Relaxed surfaces of Sr2F5 (C2/m)

Miller indices refer to the conventional cell with roughly a = 7.1 Å, b = 4.1 Å, c = 16.3 Å, beta = 91.8°. A slab's termination, or an adsorbate's site, needn't be the most stable one. Unless it was free, the lattice is the bulk crystal's, which may come from another functional.

A (001) slab (10 F and 4 Sr atoms), relaxed in r2SCAN with the first 5 atoms held:
14
Lattice="4.07 0 0 2.0359 3.5242 0 0 0 29.8274" pbc="T T F"
F 0.245 0.142 12.124
F 2.281 1.317 13.767
Sr 0.246 0.142 14.622
F 4.317 2.492 15.47
F 0.246 0.142 17.139
F 2.213 1.277 7.681
F 3.103 1.791 8.675
F 4.326 2.497 10.468
Sr 2.279 1.315 11.27
Sr 4.317 2.492 17.986
F 2.282 1.317 18.843
F 4.317 2.492 20.478
Sr 2.282 1.317 21.334
F 0.246 0.142 22.153

A (111) slab (40 F and 16 Sr atoms), relaxed in r2SCAN:
56
Lattice="4.07 0 0 1.2627 16.6364 0 0 0 28.6074" pbc="T T F"
F 1.027 5.39 7.817
F 3.059 2.075 8.119
F 2.28 15.2 8.397
F 2.021 6.921 8.688
F 4.309 11.709 8.686
Sr 3.066 4.439 8.764
Sr 1.022 0.969 9.024
Sr 4.314 14.108 9.303
F 2.901 7.981 9.375
F 1.027 3.344 9.709
Sr 2.271 10.625 9.659
F 4.318 16.514 9.969
F 2.278 13.002 10.259
F 4.308 9.584 10.561
F 3.037 4.656 11.192
F 1.018 1.203 11.511
F 4.315 14.317 11.785
F 2.277 10.818 12.101
Sr 1.018 3.619 12.168
F 4.245 6.189 12.222
Sr 3.054 0.104 12.447
Sr 2.281 13.22 12.74
F 1.097 7.116 12.95
Sr 4.317 9.683 13.013
F 3.053 2.507 13.093
F 2.282 15.633 13.378
F 4.316 12.1 13.66
F 2.301 8.642 13.974
F 1.001 3.79 14.633
F 3.057 0.332 14.947
F 2.283 13.436 15.229
F 4.319 9.925 15.515
Sr 3.055 2.749 15.594
F 2.206 5.316 15.657
Sr 2.284 15.848 15.868
Sr 4.318 12.328 16.16
F 3.127 6.243 16.386
Sr 2.285 8.813 16.44
F 1.025 1.614 16.506
F 4.32 14.752 16.823
F 2.284 11.229 17.096
F 4.335 7.776 17.415
F 3.064 2.848 18.047
F 2.287 16.066 18.349
F 4.317 12.555 18.638
Sr 1.032 1.807 18.949
F 2.275 9.088 18.898
F 0.401 4.451 19.232
Sr 4.321 14.961 19.305
Sr 2.28 11.463 19.583
Sr 4.306 7.993 19.843
F 3.063 0.723 19.921
F 1.281 5.511 19.92
F 2.285 13.868 20.211
F 4.314 10.357 20.489
F 2.275 7.042 20.79

A (110) slab (30 F and 12 Sr atoms), relaxed in r2SCAN with the first 20 atoms held:
42
Lattice="4.07 0 0 -0.7714 16.162 0 0 0 28.0117" pbc="T T F"
F 0.173 7.416 11.965
Sr 0.246 10.983 12.105
F 0.247 13.48 12.174
F 1.019 2.391 12.314
Sr 1.02 4.888 12.384
F 1.093 8.454 12.524
F 2.296 10.163 13.266
F 2.283 15.149 13.396
Sr 3.054 1.503 13.465
F 3.055 4.001 13.534
F 0.247 11.773 14.477
Sr 0.248 14.27 14.547
F 1.019 0.624 14.616
F 1.006 5.611 14.746
F 2.209 7.319 15.488
Sr 2.282 10.886 15.628
F 2.283 13.383 15.697
F 3.055 2.294 15.837
Sr 3.056 4.791 15.907
F 3.129 8.357 16.047
F 1.024 4.773 7.363
F 1.023 6.371 8.543
F 3.058 2.4 8.863
Sr 3.059 4.848 8.886
Sr 1.022 1.552 9.95
F 0.248 15.215 9.899
F 1.026 4.018 10.1
F 2.282 11.829 10.978
Sr 2.283 14.363 11.02
F 3.056 0.685 11.133
F 3.048 5.723 11.225
F 0.254 10.051 16.787
F 0.247 15.089 16.879
Sr 1.019 1.41 16.991
F 1.02 3.945 17.034
F 2.276 11.756 17.912
F 3.054 0.558 18.112
Sr 2.28 14.221 18.062
Sr 0.243 10.926 19.126
F 0.244 13.373 19.149
F 2.28 9.403 19.469
F 2.279 11.001 20.649

A (112) slab (40 F and 16 Sr atoms), relaxed in r2SCAN with the first 22 atoms held:
56
Lattice="4.07 0 0 -0.7732 17.8092 0 0 0 28.2783" pbc="T T F"
F 1.006 2.073 11.903
Sr 2.282 11.588 11.949
F 2.296 6.839 12.345
Sr 0.247 15.133 12.298
Sr 3.056 0.861 12.644
F 0.247 10.317 12.654
F 2.282 13.871 13.008
F 2.209 3.349 13.26
F 0.248 17.399 13.35
F 0.247 7.839 14.094
F 3.129 4.08 14.184
F 2.283 11.367 14.436
Sr 2.282 6.568 14.8
F 0.248 14.921 14.79
F 3.042 0.59 15.1
Sr 0.248 10.105 15.146
F 0.262 5.356 15.542
Sr 2.283 13.651 15.496
Sr 0.249 17.187 15.842
F 2.283 8.834 15.851
F 0.248 12.388 16.205
F 0.175 1.866 16.457
F 0.248 10.868 7.702
F 2.286 14.352 8.033
F 1.032 0.047 8.395
Sr 2.282 9.653 8.52
F 3.078 3.368 8.71
Sr 0.25 13.131 8.74
F 0.246 8.416 9.112
Sr 2.291 16.616 9.092
Sr 1.046 2.268 9.467
F 2.284 11.861 9.478
F 0.253 15.361 9.819
F 0.038 4.667 9.948
F 3.072 1.009 10.188
F 0.943 5.483 10.868
F 2.284 9.339 10.899
F 0.247 12.858 11.208
Sr 0.25 7.995 11.594
F 2.283 16.386 11.574
F 2.283 15.888 16.567
F 2.249 6.403 17.25
F 1.097 2.673 17.371
F 0.237 9.865 17.615
Sr 0.195 5.108 17.968
F 2.28 13.361 17.961
Sr 2.265 8.587 18.339
F 0.237 16.805 18.325
F 2.222 3.995 18.641
Sr 0.242 12.078 18.688
F 0.224 7.36 19.038
Sr 2.283 15.551 18.967
F 2.275 10.87 19.394
F 2.28 0.27 19.665
F 0.247 14.347 19.738
F 3.214 0.952 20.518

A (001) slab (20 F and 8 Sr atoms), relaxed in r2SCAN:
28
Lattice="4.07 0 0 -0.0018 7.0484 0 0 0 32.6087" pbc="T T F"
F 2.166 5.538 7.664
F 3.074 5.118 8.695
F 2.281 1.039 10.486
F 0.259 4.544 10.456
Sr 0.245 2.195 11.275
Sr 2.28 5.746 11.272
F 2.28 3.395 12.126
F 0.245 6.895 12.131
F 0.246 2.204 13.761
F 2.28 5.735 13.771
Sr 2.28 3.384 14.619
Sr 0.245 6.905 14.626
F 2.281 1.036 15.469
F 0.245 4.554 15.469
F 2.28 3.385 17.139
F 0.244 6.903 17.139
Sr 2.281 1.034 17.983
Sr 0.245 4.555 17.99
F 0.245 2.203 18.838
F 2.28 5.735 18.848
F 2.28 1.044 20.477
F 0.245 4.544 20.483
Sr 0.245 2.193 21.337
Sr 2.28 5.744 21.334
F 0.245 6.9 22.123
F 2.267 3.394 22.153
F 3.521 2.821 23.914
F 0.359 2.4 24.945
